Relaxed structures: Pnma K2SO4(001) on P42/mnm SnO2(101)

2 cells of K2SO4(001) on 3 of SnO2(101), with [010] along [10-1]; the film is strained by +1.0% and −3.4% in the plane and +1.1% along its normal. The learned potential PET-MAD placed the film on the substrate, for up to three pairs of terminations. DFT then relaxed up to 6 Å on each side of the interface, with the rest of the substrate held and the rest of the film rigid, and the same atoms of each slab alone.

The interface (32 K, 148 O, 16 S and 42 Sn atoms), relaxed in r2SCAN+rVV10:
238
Lattice="0 5.7317 0 -14.2559 0 0 0 0 51.84" pbc="T T F"
O -13.379 0.989 6.574
O -8.627 0.989 6.574
O -3.876 0.989 6.574
O -12.761 3.851 6.573
O -8.009 3.851 6.573
O -3.257 3.851 6.573
Sn -12.061 2.227 7.446
Sn -7.309 2.227 7.446
Sn -2.557 2.227 7.446
Sn -14.074 5.092 7.447
Sn -9.322 5.092 7.447
Sn -4.57 5.092 7.447
O -10.97 0.513 8.145
O -6.218 0.513 8.145
O -1.466 0.513 8.145
O -10.415 3.379 8.147
O -5.663 3.379 8.147
O -0.911 3.379 8.147
O -12.801 2.027 9.328
O -8.049 2.027 9.328
O -3.297 2.027 9.328
O -13.335 4.892 9.329
O -8.584 4.892 9.329
O -3.832 4.892 9.329
Sn -11.848 0.357 10.053
Sn -7.097 0.357 10.053
Sn -2.345 0.357 10.053
Sn -9.536 3.222 10.054
Sn -4.784 3.222 10.054
Sn -0.032 3.222 10.054
O -10.431 1.568 10.874
O -5.679 1.568 10.874
O -0.927 1.568 10.874
O -10.956 4.433 10.873
O -6.204 4.433 10.873
O -1.452 4.433 10.873
O -12.803 0.232 11.902
O -8.052 0.232 11.902
O -3.299 0.232 11.902
O -13.332 3.098 11.902
O -8.58 3.098 11.902
O -3.828 3.098 11.902
Sn -9.504 1.436 12.714
Sn -4.752 1.436 12.714
Sn 0 1.436 12.714
Sn -11.88 4.302 12.714
Sn -7.128 4.302 12.714
Sn -2.376 4.302 12.714
O -10.956 2.64 13.526
O -6.204 2.64 13.526
O -1.452 2.64 13.526
O -10.427 5.506 13.526
O -5.676 5.506 13.526
O -0.923 5.506 13.526
O -13.332 1.306 14.559
O -8.58 1.306 14.559
O -3.828 1.306 14.559
O -12.803 4.172 14.559
O -8.052 4.172 14.559
O -3.299 4.172 14.559
Sn -11.88 2.51 15.371
Sn -7.128 2.51 15.371
Sn -2.376 2.51 15.371
Sn -9.504 5.376 15.371
Sn -4.752 5.376 15.371
Sn 0 5.376 15.371
O -10.956 0.848 16.183
O -6.204 0.848 16.183
O -1.452 0.848 16.183
O -10.427 3.714 16.183
O -5.676 3.714 16.183
O -0.923 3.714 16.183
O -12.803 2.38 17.216
O -8.052 2.38 17.216
O -3.299 2.38 17.216
O -13.332 5.246 17.216
O -8.58 5.246 17.216
O -3.828 5.246 17.216
Sn -11.88 0.718 18.028
Sn -7.128 0.718 18.028
Sn -2.376 0.718 18.028
Sn -9.504 3.584 18.028
Sn -4.752 3.584 18.028
Sn 0 3.584 18.028
O -10.427 1.922 18.84
O -5.676 1.922 18.84
O -0.923 1.922 18.84
O -10.956 4.788 18.84
O -6.204 4.788 18.84
O -1.452 4.788 18.84
O -12.807 0.567 19.881
O -8.045 0.603 19.852
O -3.288 0.573 19.888
O -13.344 3.45 19.892
O -3.819 3.442 19.876
O -8.572 3.471 19.854
Sn -7.12 4.682 20.644
Sn -14.217 1.785 20.705
Sn -9.486 1.818 20.653
Sn -4.71 1.773 20.694
Sn -11.898 4.622 20.698
Sn -2.417 4.641 20.731
O -10.416 0.11 21.346
O -0.898 0.094 21.439
O -6.161 3.016 21.395
O -5.682 0.145 21.477
O -10.965 2.965 21.471
O -1.468 2.952 21.473
O -8.583 1.655 22.487
O -8.007 4.523 22.48
O -13.264 1.602 22.608
O -3.87 1.624 22.623
O -12.689 4.484 22.671
O -3.304 4.51 22.662
Sn -9.585 5.625 23.145
Sn -7.001 2.838 23.206
Sn -0.069 5.607 23.263
Sn -11.641 2.737 23.431
Sn -2.26 2.744 23.358
Sn -4.99 5.726 23.418
O -10.815 1.06 24.146
O -10.143 3.959 24.06
O -0.825 3.981 24.14
O -1.323 1.146 24.21
O -6.473 1.226 24.172
O -5.846 4.127 24.221
O -3.397 2.887 25.222
O -4.224 0.588 25.447
O -12.203 2.892 25.651
K -2.144 5.05 25.979
S -3.926 1.867 26.184
K -10.426 4.865 26.381
K -7.657 1.911 26.645
K -0.432 2.268 26.615
O -12.39 0.728 26.731
S -11.732 2.038 26.823
O -10.263 1.939 26.872
O -5.121 2.373 26.852
O -2.897 1.563 27.184
O -7.935 4.825 27.28
O -0.405 4.766 27.716
K -5.169 4.894 27.802
O -12.192 2.717 28.061
O -2.653 4.664 28.657
S -8.187 4.906 28.745
S -1.206 4.779 28.96
O -9.645 4.958 29.032
K -12.392 5.077 29.085
O -7.546 0.412 29.26
O -7.609 3.703 29.392
O -0.917 0.308 29.689
O -0.796 3.631 29.799
K -2.902 2.023 29.94
K -9.871 2.093 29.862
K -13.525 2.006 31.031
K -6.347 2.024 31.034
O -11.416 0.371 31.519
O -4.288 0.371 31.519
O -11.404 3.679 31.525
O -4.276 3.679 31.525
K -8.832 4.906 32.112
K -1.704 4.906 32.112
O -13.395 4.913 32.194
S -11.923 4.892 32.209
O -6.267 4.913 32.194
S -4.795 4.892 32.209
O -8.613 2.039 32.42
O -1.485 2.039 32.42
O -11.407 4.884 33.601
O -4.279 4.884 33.601
O -13.759 2.026 33.836
S -8.103 2.041 33.815
O -6.631 2.026 33.836
S -0.975 2.041 33.815
K -11.196 2.023 33.91
K -4.068 2.023 33.91
O -8.61 0.834 34.51
O -1.482 0.834 34.51
O -8.629 3.257 34.487
O -1.501 3.257 34.487
K -13.661 4.903 35.041
K -6.533 4.903 35.041
K -10.095 4.902 35.996
K -2.967 4.902 35.996
O -12.17 0.833 36.53
O -5.042 0.833 36.53
O -12.188 3.256 36.547
O -5.06 3.256 36.547
K -7.631 2.025 37.125
K -0.503 2.025 37.125
S -11.665 2.041 37.224
O -10.193 2.025 37.21
S -4.537 2.041 37.224
O -3.065 2.025 37.21
O -7.843 4.888 37.437
O -0.716 4.888 37.437
O -12.181 2.043 38.616
O -5.054 2.043 38.616
O -9.832 4.91 38.843
S -8.36 4.892 38.829
O -2.704 4.91 38.843
S -1.232 4.892 38.829
K -12.397 4.908 38.925
K -5.269 4.908 38.925
O -7.853 0.368 39.522
O -0.725 0.368 39.522
O -7.838 3.677 39.509
O -0.711 3.677 39.509
K -9.919 2.029 40.062
K -2.791 2.029 40.062
K -13.484 2.031 41.011
K -6.356 2.031 41.011
O -11.419 0.375 41.589
O -4.291 0.375 41.589
O -11.414 3.691 41.588
O -4.286 3.691 41.588
O -13.429 4.895 42.19
K -8.867 4.898 42.185
O -6.301 4.895 42.19
K -1.739 4.898 42.185
S -11.957 4.897 42.267
S -4.829 4.897 42.267
O -8.5 2.027 42.487
O -1.372 2.027 42.487
O -11.505 4.898 43.682
O -4.378 4.898 43.682
K -11.096 2.034 43.855
S -8.075 2.034 43.921
K -3.968 2.034 43.855
S -0.947 2.034 43.921
O -13.719 2.032 44.019
O -6.591 2.032 44.019
O -8.631 0.825 44.566
O -1.503 0.825 44.566
O -8.626 3.251 44.554
O -1.498 3.251 44.554
K -13.806 4.904 44.998
K -6.678 4.904 44.998

The strained slab of Pnma K2SO4(001) alone (32 K, 64 O and 16 S atoms), relaxed in r2SCAN+rVV10:
112
Lattice="0 5.7317 0 -14.2559 0 0 0 0 32" pbc="T T F"
K -10.146 4.752 6.518
K -3.018 4.752 6.518
O -12.098 0.673 6.959
O -4.97 0.673 6.959
O -12.094 3.098 6.966
O -4.966 3.098 6.966
O -10.057 1.881 7.495
O -2.929 1.881 7.495
S -11.54 1.883 7.599
S -4.412 1.882 7.599
K -7.433 1.885 7.671
K -0.305 1.885 7.671
O -7.848 4.747 7.837
O -0.72 4.747 7.837
O -11.961 1.879 9.035
O -4.833 1.879 9.035
K -12.332 4.747 9.328
O -9.766 4.744 9.335
S -8.294 4.748 9.253
K -5.204 4.747 9.328
O -2.638 4.744 9.335
S -1.166 4.748 9.253
O -7.754 0.226 9.928
O -0.626 0.226 9.928
O -7.748 3.542 9.932
O -0.62 3.542 9.932
K -9.819 1.883 10.512
K -2.691 1.883 10.512
K -13.384 1.877 11.459
K -6.256 1.877 11.459
O -11.319 0.222 12.003
O -4.191 0.222 12.003
O -11.307 3.53 12.009
O -4.179 3.53 12.009
K -8.734 4.757 12.596
K -1.606 4.757 12.596
S -11.826 4.744 12.692
S -4.698 4.744 12.692
O -13.298 4.765 12.677
O -6.17 4.765 12.677
O -8.515 1.891 12.904
O -1.387 1.891 12.904
O -11.309 4.735 14.084
O -4.181 4.735 14.084
O -13.662 1.878 14.32
S -8.005 1.892 14.299
O -6.534 1.878 14.32
S -0.877 1.892 14.299
K -11.098 1.875 14.394
K -3.97 1.875 14.394
O -8.512 0.685 14.994
O -1.384 0.685 14.994
O -8.531 3.109 14.971
O -1.403 3.109 14.971
K -13.563 4.754 15.525
K -6.435 4.754 15.525
K -9.997 4.753 16.48
K -2.869 4.753 16.48
O -12.073 0.685 17.014
O -4.945 0.685 17.014
O -12.09 3.108 17.031
O -4.962 3.108 17.031
K -7.533 1.876 17.609
K -0.405 1.876 17.609
S -11.568 1.893 17.708
O -10.096 1.876 17.694
S -4.44 1.893 17.708
O -2.968 1.876 17.694
O -7.746 4.74 17.921
O -0.618 4.74 17.921
O -12.084 1.895 19.1
O -4.956 1.895 19.1
S -8.262 4.744 19.313
S -1.134 4.744 19.313
O -9.734 4.762 19.327
O -2.606 4.762 19.327
K -12.3 4.76 19.408
K -5.172 4.76 19.408
O -7.755 0.22 20.006
O -0.628 0.22 20.006
O -7.741 3.528 19.992
O -0.613 3.528 19.992
K -9.822 1.88 20.546
K -2.694 1.88 20.546
K -13.387 1.883 21.495
K -6.259 1.883 21.495
O -11.321 0.226 22.073
O -4.193 0.226 22.073
O -11.316 3.542 22.071
O -4.188 3.542 22.071
O -13.332 4.747 22.674
K -8.769 4.749 22.669
O -6.204 4.747 22.674
K -1.641 4.749 22.669
S -11.859 4.748 22.751
S -4.731 4.748 22.751
O -8.403 1.879 22.971
O -1.275 1.879 22.971
O -11.408 4.75 24.165
O -4.28 4.75 24.165
K -10.998 1.885 24.338
K -3.87 1.885 24.338
S -7.977 1.885 24.404
S -0.849 1.885 24.404
O -13.621 1.883 24.503
O -6.493 1.883 24.503
O -8.533 0.677 25.049
O -1.405 0.677 25.049
O -8.528 3.102 25.038
O -1.4 3.102 25.038
K -13.708 4.755 25.482
K -6.58 4.755 25.482
